Relaxed structures from a DFT study of the gas-phase abstraction Co(tmeda)Cl2 + CH3 → Co(CH3N(CH3)CH2CHN(CH3)CH3)Cl2 + CH4; tmeda: tetramethylethylenediamine

They can include metastable forms and fragments. Learned potentials proposed many of the starting structures.

A free molecule (6 C, 2 Cl, 1 Co, 15 H and 2 N atoms, triplet), relaxed in ωB97X-D3(BJ):
26
pbc="F F F"
Co 0.792 -1.429 0.548
C -0.61 0.091 -2.6
H -0.425 1.17 -2.519
H -1.266 -0.077 -3.465
H 0.351 -0.43 -2.759
N -1.282 -0.405 -1.409
C -2.063 -1.621 -1.593
H -2.558 -1.888 -0.65
H -2.82 -1.466 -2.376
H -1.408 -2.46 -1.886
C -0.815 -0.154 -0.152
H -1.529 -0.444 0.625
C 0.069 1.028 0.157
H -0.485 1.951 0.425
H 0.72 1.249 -0.697
N 0.934 0.569 1.27
C 2.25 1.217 1.258
H 2.752 1.001 0.305
H 2.159 2.31 1.398
H 2.861 0.805 2.074
C 0.278 0.734 2.574
H 0.896 0.266 3.353
H 0.139 1.805 2.812
H -0.694 0.224 2.577
Cl 2.198 -1.384 -1.158
Cl -0.444 -2.662 1.889

A free molecule (6 C, 2 Cl, 1 Co, 15 H and 2 N atoms, quintet), relaxed in ωB97X-D3(BJ):
26
pbc="F F F"
Co -0.967 -0.445 1.095
C -1.746 -0.151 -1.817
H -1.194 -1.094 -1.908
H -2.767 -0.404 -1.506
H -1.761 0.371 -2.789
N -1.131 0.711 -0.784
C -1.909 1.945 -0.597
H -1.91 2.552 -1.52
H -1.488 2.518 0.238
H -2.942 1.679 -0.336
C 0.261 0.941 -0.964
H 0.604 1.964 -0.792
C 1.173 -0.218 -0.722
H 0.868 -1.087 -1.324
H 2.211 0.034 -1
N 1.104 -0.642 0.709
C 1.595 -2.018 0.88
H 1.506 -2.302 1.937
H 2.653 -2.101 0.571
H 0.973 -2.705 0.291
C 1.866 0.285 1.564
H 1.727 0.005 2.616
H 2.941 0.254 1.308
H 1.485 1.306 1.443
Cl -1.875 -2.42 0.699
Cl -1.278 1.022 2.711
